Relaxed surfaces of CuGa7Si8O28 (P1)

Miller indices refer to the conventional cell with roughly a = 6.5 Å, b = 10.5 Å, c = 8.0 Å, alpha = 109.4°, beta = 99.0°, gamma = 104.3°. A slab's termination, or an adsorbate's site, needn't be the most stable one. Unless it was free, the lattice is the bulk crystal's, which may come from another functional.

A (10-1) slab (4 Cu, 28 Ga, 112 O and 32 Si atoms), relaxed in r2SCAN with the first 76 atoms held:
176
Lattice="10.5809 0 0 1.9785 16.9356 0 0 0 25.0221" pbc="T T F"
O 4.667 1.058 10.583
Ga 6.165 2.089 10.617
O 2.536 5.307 10.647
Ga 4.033 6.337 10.602
O 10.947 9.526 10.583
Ga 1.864 10.557 10.617
O 8.816 13.775 10.647
Ga 10.313 14.805 10.602
Si 9.1 0.877 10.74
Si 6.936 5.086 10.74
Si 4.798 9.345 10.74
Si 2.635 13.553 10.74
O 1.738 2.711 10.845
O 10.152 6.942 10.842
O 8.018 11.179 10.845
O 5.85 15.41 10.842
O 7.711 1.347 11.498
O 5.558 5.567 11.493
O 3.41 9.814 11.498
O 11.838 14.035 11.493
Si 2.15 4.1 11.621
Si 10.596 8.335 11.589
Si 8.43 12.568 11.621
Si 6.294 16.803 11.589
O 10.3 0.443 11.703
Ga 1.435 1.034 11.729
O 8.132 4.658 11.716
Ga 9.841 5.272 11.718
O 5.999 8.911 11.703
Ga 7.714 9.502 11.729
O 3.831 13.126 11.716
Ga 5.539 13.74 11.718
O 5.923 2.834 12.448
O 1.622 11.302 12.448
O 3.03 0.329 12.515
O 0.836 4.548 12.519
O 3.866 7.097 12.487
O 1.299 7.966 12.48
O 9.309 8.797 12.515
O 7.115 13.016 12.519
O 10.146 15.565 12.487
O 7.579 16.434 12.48
O 3.382 3.724 12.575
O 9.661 12.192 12.575
Cu 7.572 2.176 13.286
O 9.346 2.659 13.322
Ga 5.444 6.371 13.301
O 7.165 6.959 13.319
Cu 3.271 10.644 13.286
O 5.045 11.127 13.322
Ga 11.724 14.839 13.301
O 2.864 15.426 13.319
Si 4.689 3.313 13.415
Si 2.563 7.567 13.384
Si 10.969 11.781 13.415
Si 8.843 16.035 13.384
O 1.332 1.82 13.543
O 9.736 6.072 13.529
O 7.611 10.288 13.543
O 5.435 14.54 13.529
O 7.31 0.464 14.19
O 5.159 4.692 14.18
O 3.009 8.931 14.19
O 11.439 13.16 14.18
Si 10.546 2.285 14.319
Si 8.36 6.543 14.294
Si 6.244 10.752 14.319
Si 4.059 15.011 14.294
Ga 2.864 1.074 14.413
O 4.353 2.102 14.406
Ga 0.69 5.324 14.408
O 2.182 6.355 14.357
Ga 9.144 9.542 14.413
O 10.632 10.57 14.406
Ga 6.969 13.792 14.408
O 8.462 14.823 14.357
O 3.694 8.346 7.111
O 9.974 16.814 7.111
Cu 5.417 7.877 7.195
Cu 11.697 16.345 7.195
O 5.9 3.85 7.255
O 1.599 12.318 7.255
O 7.12 7.827 7.546
O 2.819 16.295 7.546
O 8.993 3.511 7.705
O 4.692 11.979 7.705
Ga 7.335 2.97 7.849
Ga 3.034 11.438 7.849
O 0.971 2.83 8.121
O 7.25 11.298 8.121
O 9.487 7.045 8.165
O 5.186 15.512 8.165
Si 4.955 4.151 8.538
Si 2.959 8.338 8.515
Si 11.235 12.619 8.538
Si 9.239 16.806 8.515
O 6.82 1.451 8.808
O 3.9 2.989 8.784
Si 10.17 3.26 8.808
O 1.818 7.28 8.809
Si 8.061 7.468 8.783
O 2.518 9.919 8.808
O 10.179 11.457 8.784
Si 5.869 11.728 8.808
O 8.098 15.748 8.809
Si 3.76 15.936 8.783
O 4.596 5.646 8.888
O 10.875 14.114 8.888
Ga 2.328 2.16 9.112
Ga 10.845 6.421 9.14
Ga 8.608 10.628 9.112
Ga 6.543 14.888 9.14
O 1.948 0.403 9.725
O 10.389 4.652 9.707
O 7.437 6.266 9.736
O 8.228 8.871 9.725
O 6.088 13.12 9.707
O 3.136 14.733 9.736
O 9.575 2.069 9.758
O 6.339 3.809 9.77
O 4.135 8.095 9.797
O 5.274 10.537 9.758
O 2.038 12.277 9.77
O 10.414 16.563 9.797
O 10.942 3.643 15.163
O 7.949 5.303 15.22
O 8.772 7.878 15.157
O 6.641 12.111 15.163
O 3.647 13.771 15.22
O 4.471 16.346 15.157
O 10.169 1.046 15.263
O 5.053 6.93 15.312
O 5.868 9.514 15.263
O 11.333 15.398 15.312
O 7.185 2.726 15.381
O 2.883 11.194 15.381
Ga 6.924 0.944 15.966
Ga 4.745 5.165 16.006
Ga 2.623 9.412 15.966
Ga 11.025 13.633 16.006
Si 5.355 8.309 16.243
Si 11.635 16.777 16.243
O 5.364 0.101 16.337
O 2.381 1.675 16.301
Si 7.495 4.11 16.256
O 3.194 4.307 16.311
O 10.802 5.934 16.273
O 1.063 8.568 16.337
O 8.66 10.143 16.301
Si 3.194 12.578 16.256
O 9.474 12.775 16.311
O 6.501 14.402 16.273
O 8.292 0.285 16.947
O 3.99 8.753 16.947
Ga 10.448 4.211 16.989
O 6.138 4.58 16.974
Ga 8.294 8.408 17.009
Ga 6.147 12.679 16.989
O 1.837 13.048 16.974
Ga 3.993 16.876 17.009
Si 2.62 3.079 17.194
Si 11.072 7.326 17.187
O 6.58 8 17.247
Si 8.899 11.547 17.194
Si 6.77 15.794 17.187
O 2.279 16.468 17.247
O 8.731 3.858 17.26
O 4.429 12.326 17.26
O 1.219 3.486 17.886
O 9.651 7.664 17.877
O 7.498 11.954 17.886
O 5.349 16.132 17.877
O 3.682 2.463 18.299
O 1.665 6.937 18.277
O 9.961 10.931 18.299
O 7.945 15.405 18.277

A (010) slab (4 Cu, 28 Ga, 112 O and 32 Si atoms, net moment 0.6 μB), relaxed in r2SCAN with the first 88 atoms held:
176
Lattice="8.0142 0 0 -1.9444 12.7457 0 0 0 32.2533" pbc="T T F"
O 4.792 2.93 11.789
O -0.089 3.503 11.83
O 0.305 6.117 11.805
O 3.82 9.303 11.789
O -1.062 9.876 11.83
O -0.667 12.49 11.805
O 4.406 0.323 11.875
O 3.434 6.696 11.875
Ga 0.616 1.593 12.047
Ga -0.356 7.966 12.047
Ga 4.159 4.793 12.062
Ga 3.187 11.166 12.062
Si 4.523 1.676 12.815
Si 0.047 4.834 12.801
Si 3.55 8.049 12.815
Si -0.926 11.207 12.801
O 3.18 1.814 13.669
O 1.35 4.725 13.726
O 6.741 4.95 13.693
O 2.207 8.187 13.669
O 0.378 11.098 13.726
O 5.768 11.323 13.693
O 0.404 1.465 13.845
O 5.798 1.624 13.791
O -0.568 7.838 13.845
O 4.825 7.997 13.791
O 3.978 4.633 13.854
O 3.005 11.005 13.854
Si 7.093 1.576 14.736
Si 2.626 4.744 14.704
Si 6.121 7.949 14.736
Si 1.654 11.117 14.704
Ga 3.026 1.625 15.471
Ga 6.534 4.82 15.494
Ga 2.054 7.998 15.471
Ga 5.562 11.193 15.494
O 2.709 6.122 15.59
O 1.737 12.495 15.59
O 6.883 0.296 15.75
O 7.241 2.917 15.686
O 2.387 3.493 15.746
O 5.911 6.669 15.75
O 6.268 9.29 15.686
O 1.414 9.866 15.746
O 4.628 1.885 16.512
O 0.14 5.082 16.504
O 3.656 8.258 16.512
O -0.832 11.455 16.504
O 1.488 1.325 16.577
O 5.004 4.499 16.587
O 0.516 7.698 16.577
O 4.031 10.871 16.587
Cu 5.233 0.02 16.76
Ga 0.784 3.226 16.763
Cu 4.261 6.393 16.76
Ga -0.188 9.598 16.763
Si 4.898 3.148 17.538
Si 0.417 6.346 17.516
Si 3.926 9.521 17.538
Si -0.555 12.719 17.516
O 6.235 3.058 18.411
O 1.757 6.24 18.386
O 5.263 9.431 18.411
O 0.785 12.613 18.386
O 0.123 0.019 18.503
O 3.614 3.199 18.497
O -0.849 6.392 18.503
O 2.642 9.572 18.497
O 5.536 0.242 18.56
O 0.987 3.382 18.563
O 4.564 6.614 18.56
O 0.015 9.755 18.563
Si 2.319 3.269 19.439
Si 1.347 9.642 19.439
Si 6.857 0.089 19.459
Si 5.884 6.462 19.459
Ga 2.901 0.016 20.187
Ga 6.44 3.204 20.207
Ga 1.928 6.389 20.187
Ga 5.468 9.577 20.207
O 2.203 1.925 20.389
O 5.72 5.112 20.389
O 1.23 8.298 20.389
O 4.747 11.485 20.389
O 7.103 1.357 20.468
O 2.58 4.535 20.453
O 6.131 7.73 20.468
O 1.608 10.907 20.453
O 4.608 1.785 7.1
O 0.474 4.969 7.105
O 3.637 8.158 7.1
O -0.496 11.342 7.104
O 1.068 1.392 7.291
O 4.142 4.656 7.27
O 0.099 7.765 7.29
O 3.167 11.028 7.272
Cu 0.724 3.197 7.542
Cu -0.244 9.57 7.54
Ga 4.591 0.031 7.797
Ga 3.62 6.403 7.797
Si 4.549 3.201 7.971
Si 0.367 6.326 8.029
Si 3.577 9.573 7.971
Si -0.605 12.699 8.029
O 1.849 6.362 8.841
O 0.876 12.735 8.841
O 5.908 3.317 8.876
O 4.938 9.69 8.875
O 3.308 2.914 8.988
O 2.341 9.284 8.992
O -0.776 6.129 9.16
O -1.748 12.5 9.16
O 5.523 0.274 9.295
O 0.746 3.46 9.328
O 4.551 6.647 9.295
O -0.223 9.833 9.326
Si 6.885 0.017 10.039
Si 5.913 6.391 10.039
Si 2.194 3.24 10.051
Si 1.223 9.613 10.051
Ga 6.367 3.201 10.652
Ga 5.395 9.574 10.652
Ga 2.882 0.035 10.758
Ga 1.91 6.408 10.758
O 7.121 1.377 10.933
O 6.149 7.75 10.933
O 2.132 1.899 10.993
O 2.581 4.556 10.951
O 5.73 5.105 11.047
O 1.159 8.272 10.994
O 1.609 10.929 10.951
O 4.757 11.478 11.047
O 4.456 0.304 21.232
O 3.484 6.677 21.232
O 4.894 2.994 21.309
O -0.035 3.494 21.262
O 0.402 6.181 21.308
O 3.922 9.367 21.309
O -1.007 9.867 21.262
O -0.571 12.554 21.308
Ga 4.173 4.817 21.547
Ga 3.201 11.19 21.547
Ga 0.673 1.64 21.567
Ga -0.299 8.013 21.566
Si 4.612 1.635 22.193
Si 0.125 4.831 22.207
Si 3.64 8.008 22.193
Si -0.848 11.203 22.207
O 3.233 1.895 22.92
O 6.765 5.105 22.932
O 2.261 8.267 22.92
O 5.793 11.478 22.932
O 5.938 1.328 23.03
O 1.453 4.523 23.037
O 4.966 7.701 23.03
O 0.481 10.896 23.037
O 0.493 1.645 23.546
O 4.014 4.832 23.534
O -0.48 8.018 23.546
O 3.042 11.204 23.534
Si 6.93 1.593 24.293
Si 2.447 4.782 24.298
Si 5.957 7.966 24.293
Si 1.475 11.155 24.298
Ga 2.324 1.627 24.443
Ga 5.837 4.815 24.437
Ga 1.352 8 24.443
Ga 4.864 11.188 24.437
O 6.482 3.06 24.898
O 2.002 6.247 24.91
O 5.51 9.433 24.898
O 1.029 12.62 24.91
O 6.897 0.196 25.158
O 2.421 3.382 25.157
O 5.925 6.569 25.158
O 1.449 9.755 25.157

A (001) slab (4 Cu, 28 Ga, 112 O and 32 Si atoms, net moment 0.7 μB), relaxed in r2SCAN with the first 76 atoms held:
176
Lattice="10.5809 0 0 -3.2028 12.489 0 0 0 28.7732" pbc="T T F"
O 9.126 0.476 11.473
O 7.525 6.72 11.473
Si 7.892 1.552 11.552
Si 6.291 7.797 11.552
O 1.968 1.14 12.068
O 6.269 4.212 12.054
O 0.367 7.384 12.068
O 4.667 10.457 12.054
O 3.533 3.254 12.196
O 1.931 9.499 12.196
Si 0.12 4.255 12.29
O -1.268 5.146 12.271
Si -1.481 10.5 12.29
O -2.87 11.391 12.271
Cu 0.194 0.864 12.465
Cu -1.407 7.108 12.465
Ga 3.036 5.186 12.658
Ga 1.435 11.43 12.658
O 4.534 0.903 12.903
Si 3.168 1.808 12.897
O -0.284 2.79 12.946
O 2.933 7.148 12.903
Si 1.566 8.053 12.897
O -1.885 9.034 12.946
O 7.556 1.79 13.099
O 5.954 8.035 13.099
O 1.321 4.864 13.153
O -0.28 11.108 13.153
Si 5.917 4.472 13.591
Si 4.316 10.717 13.591
O 4.631 5.506 13.664
O 3.03 11.75 13.664
Ga 6.067 1.273 13.987
Ga 4.466 7.518 13.987
O -0.068 0.771 14.4
O 2.726 1.966 14.426
O 5.473 3.121 14.411
O 7.202 5.053 14.362
O -1.669 7.016 14.4
O 1.125 8.21 14.426
O 3.872 9.366 14.411
O 5.6 11.297 14.362
Ga -0.645 2.607 14.81
Ga -2.246 8.852 14.81
O -0.812 4.617 15.114
O -2.413 10.861 15.114
Si 8.466 5.629 15.165
Si 6.865 11.873 15.165
O 8.439 2.123 15.72
O 2.486 5.263 15.656
O 6.837 8.367 15.72
O 0.885 11.507 15.656
O 5.685 1.104 15.846
O 4.084 7.348 15.846
O 0.88 2.983 15.926
O -0.721 9.228 15.926
Si 2.258 2.09 15.958
Si 0.657 8.335 15.958
Ga 0.766 4.949 16.153
Ga -0.835 11.194 16.153
Ga 5.162 3.027 16.295
Ga 3.561 9.271 16.295
O 5.058 4.993 16.526
Si 3.682 5.892 16.509
O 3.456 11.238 16.526
Si 2.08 12.136 16.509
O 1.863 0.624 16.603
O 0.262 6.869 16.603
O 8.085 5.85 16.703
O 6.484 12.095 16.703
O 3.454 2.713 16.823
O 1.852 8.958 16.823
Si 8.053 2.348 17.254
O 6.738 3.348 17.325
Si 6.451 8.592 17.254
O 5.137 9.593 17.325
O 3.098 8.952 6.749
O 4.427 11.225 6.885
O 6.245 5.4 7.171
O -1.439 6.132 7.209
O -2.925 12.041 7.157
O 5.583 8.951 7.695
Si 4.162 9.824 7.661
Ga 7.284 0.211 7.815
O 7.355 2.959 7.835
Ga 5.615 7.018 7.764
O 8.896 0.94 8.308
O -0.158 3.525 8.333
Si 6.523 4.268 8.286
O -1.818 9.874 8.313
O 5.642 0.338 8.41
O 3.996 6.633 8.421
Si 10.255 0.01 8.611
O 7.25 7.465 8.593
Si 8.508 6.445 8.669
Ga 8.889 2.8 8.852
Ga 7.111 9.364 8.888
O 1.311 5.676 9.019
O -0.297 11.949 9.081
O 3.688 10.103 9.176
O 2.346 3.081 9.289
O 5.344 3.964 9.29
Si 1.022 4.11 9.27
O 7.766 5.045 9.292
O 0.696 9.314 9.273
Si -0.605 10.374 9.271
O 6.467 11.168 9.355
O 0.539 0.921 9.582
O -1.039 6.988 9.734
Ga 2.314 1.056 9.873
Ga 0.728 7.249 9.853
Si 5.315 0.473 9.982
Si 3.703 6.713 9.989
O 4.112 1.543 10.222
Ga 3.914 3.508 10.286
O 2.48 7.77 10.254
Ga 2.277 9.731 10.275
O 6.661 1.013 10.678
O 8.369 2.912 10.698
O 5.037 7.253 10.707
O 0.511 3.942 10.793
O 3.379 5.315 10.788
O 6.74 9.167 10.759
O -1.111 10.169 10.79
O 1.81 11.559 10.782
Ga 7.777 4.795 11.244
Ga 6.181 11.025 11.242
Ga 6.509 5.671 17.416
Ga 4.926 11.901 17.486
O 0.342 4.83 18.038
O 3.33 6.154 18.034
O 5.907 7.281 18.027
O -1.132 11.046 17.988
O 1.726 12.416 18.028
O 9.262 2.98 18.068
O 7.645 9.201 18.1
O 7.564 1.054 18.155
Ga 1.532 0.367 18.552
O 1.243 2.292 18.615
Ga -0.056 6.64 18.631
O -0.413 8.509 18.681
Si 0.087 3.389 18.821
Si -1.538 9.677 18.794
O 3.044 9.651 18.944
O 4.821 2.931 19.236
Si 6.187 3.611 19.209
O 6.423 5.189 19.222
Si 4.555 9.746 19.154
O 5.171 11.263 19.287
Cu 2.966 2.723 19.405
Cu 1.342 9.08 19.422
O -3.117 12.42 19.549
O 3.073 0.753 19.589
Si 2.78 5.935 19.567
O 1.512 7.008 19.611
Si 1.23 12.292 19.578
O 2.336 4.422 19.821
O -1.349 6.134 20.02
Ga 5.557 7.009 19.985
O 0.874 10.79 20.001
O 5.369 8.837 20.091
Ga 7.236 1.064 20.176
O 7.357 3.002 20.167
O -1.792 10.032 20.297
O -0.29 3.459 20.381
O 5.622 0.429 20.488
O 4.003 6.357 20.529
Si 6.368 11.863 20.537
Ga 8.793 4.257 20.79
O 7.048 7.37 20.965
O 8.636 0.55 21.129
Si 8.49 6.727 21.431
Ga 7.702 9.238 21.466
O 6.617 10.71 21.629
O 8.281 5.28 22.16
O -1.631 8.04 22.241

A (01-1) slab (4 Cu, 28 Ga, 112 O and 32 Si atoms), relaxed in r2SCAN with the first 70 atoms held:
176
Lattice="10.9111 0 0 -4.5341 12.0696 0 0 0 28.3153" pbc="T T F"
Ga 0.562 5.514 11.383
Ga -1.705 11.549 11.383
O 1.788 1.158 11.597
Si 2.417 2.674 11.569
O 4.593 5.391 11.597
O -0.479 7.193 11.597
Si 0.149 8.709 11.569
O 2.326 11.426 11.597
O 9.701 0.145 11.817
O 7.434 6.18 11.817
O 4.405 0.211 11.882
O 2.138 6.246 11.882
Si 9.51 3.302 12.319
Si 7.243 9.337 12.319
O -0.926 4.881 12.39
O -3.193 10.916 12.39
Ga 0.321 0.592 12.684
Ga -1.946 6.626 12.684
O -0.259 2.436 13.122
O 2.726 3.05 13.101
O 8.147 3.072 13.131
O 5.631 3.678 13.112
O -2.526 8.471 13.122
O 0.459 9.085 13.101
O 5.88 9.107 13.131
O 3.364 9.713 13.112
Cu 5.052 5.528 13.5
Cu 2.785 11.562 13.5
O 6.31 1.234 13.848
O 4.043 7.269 13.848
Si 6.78 2.819 13.928
Si 4.513 8.854 13.928
O 0.965 5.915 14.387
O -1.302 11.95 14.387
O 6.55 5.905 14.498
O 4.283 11.94 14.498
O 0.714 0.654 14.553
Si 3 3.413 14.639
O -1.553 6.688 14.553
Si 0.733 9.448 14.639
O 3.587 4.951 14.658
O 1.32 10.986 14.658
Ga 4.836 0.587 14.871
Ga 2.569 6.622 14.871
Ga 0.054 2.536 15.014
Ga -2.213 8.571 15.014
Si -0.379 5.745 15.235
Si -2.646 11.78 15.235
O 4.155 2.455 15.325
O -0.968 4.211 15.268
O 1.888 8.49 15.325
O -3.235 10.246 15.268
O 1.657 3.239 15.492
O 6.962 3.199 15.471
O 4.695 9.233 15.471
O -0.61 9.274 15.492
Si 9.01 0.316 16.027
O 9.485 1.894 16.045
Si 6.743 6.351 16.027
O 7.218 7.929 16.045
Ga 8.475 3.645 16.367
Ga 6.208 9.68 16.367
O 2.125 0.125 16.764
O 7.641 0.082 16.82
O 5.125 0.68 16.774
O 7.888 5.482 16.815
O 5.374 6.117 16.82
O -0.142 6.159 16.764
O 2.858 6.715 16.774
O 5.621 11.517 16.815
O 6.211 0.095 6.949
O 3.944 6.129 6.949
O 6.712 5.222 7.379
O -0.809 5.278 7.352
O -3.077 11.313 7.352
O 4.445 11.257 7.379
O 3.812 0.926 7.687
O 1.546 6.961 7.687
Ga 7.728 0.505 7.757
Ga 5.461 6.54 7.757
O -0.825 3.894 7.917
O -3.092 9.928 7.917
O 2.266 4.257 7.995
Si 2.701 5.879 7.962
O -0.002 10.292 7.995
Si 0.434 11.914 7.962
O 7.429 2.559 8.16
O 4.902 3.497 8.178
Si 6.423 3.865 8.175
O 5.162 8.594 8.16
O 2.634 9.533 8.178
Si 4.155 9.9 8.175
Ga 3.371 2.572 8.4
Ga 1.104 8.607 8.4
O 1.55 1.872 8.584
O -0.717 7.906 8.584
Si 1.391 0.227 8.69
Si -0.876 6.262 8.69
Ga 0.72 3.712 8.961
Ga -1.547 9.747 8.961
O 10.896 0.007 9.441
O 8.629 6.042 9.441
O 3.329 6.098 9.45
O 5.596 0.064 9.45
O 8.375 0.676 9.526
O 6.108 6.711 9.526
O 0.292 5.568 9.581
O -1.975 11.603 9.581
O 6.735 4.271 9.926
O 4.468 10.306 9.926
Ga 7.833 2.404 10.041
Ga 5.566 8.439 10.041
Si 7.292 5.853 10.271
Si 5.024 11.888 10.271
O 3.694 2.777 10.533
O 1.427 8.811 10.533
O 9.371 2.954 10.747
O 7.104 8.989 10.747
O 1.281 3.655 10.851
O -0.986 9.69 10.851
Si 5.738 0.369 11.03
O 6.3 1.956 11.004
Si 3.471 6.404 11.03
O 4.033 7.99 11.004
Ga 5.212 3.593 11.334
Ga 2.945 9.628 11.334
Ga 4.653 2.55 17.188
Ga 2.386 8.584 17.188
O 3.53 4.173 17.476
Si 3.975 5.774 17.549
O 1.263 10.208 17.476
Si 1.708 11.809 17.549
O 0.524 2.763 17.989
O -1.743 8.798 17.99
O 6.117 3.013 18.128
O 3.85 9.048 18.128
O 8.942 3.706 18.188
O 6.676 9.741 18.188
Si 2.497 0.334 18.3
Si 0.23 6.369 18.3
O 3.296 1.803 18.544
O 1.029 7.837 18.545
Ga 2.002 3.646 18.566
Ga -0.265 9.681 18.566
Ga 8.225 5.521 18.718
Ga 5.958 11.556 18.718
O 1.327 5.332 18.825
O -0.94 11.368 18.825
O 9.593 1.258 19.04
Si -0.763 2.844 18.981
O 7.326 7.293 19.041
Si -3.03 8.88 18.982
O 6.408 0.099 19.098
O 4.141 6.134 19.099
O 1.188 0.203 19.219
O -1.079 6.237 19.219
Ga 7.957 0.743 19.728
Si 6.331 3.285 19.72
Ga 5.69 6.778 19.728
Si 4.063 9.32 19.72
O 6.74 4.935 19.809
O 4.472 10.969 19.809
O 2.379 3.317 20.341
O 0.112 9.351 20.341
Si 3.51 2.185 20.364
O 7.491 2.378 20.383
O -0.487 3.577 20.372
Si 1.243 8.219 20.364
O 5.224 8.413 20.383
O -2.754 9.614 20.372
O 4.933 2.948 20.475
O 2.666 8.981 20.475
Cu 0.443 5.146 20.683
Cu -1.823 11.183 20.683
O 3.339 0.819 21.129
O 1.071 6.852 21.129
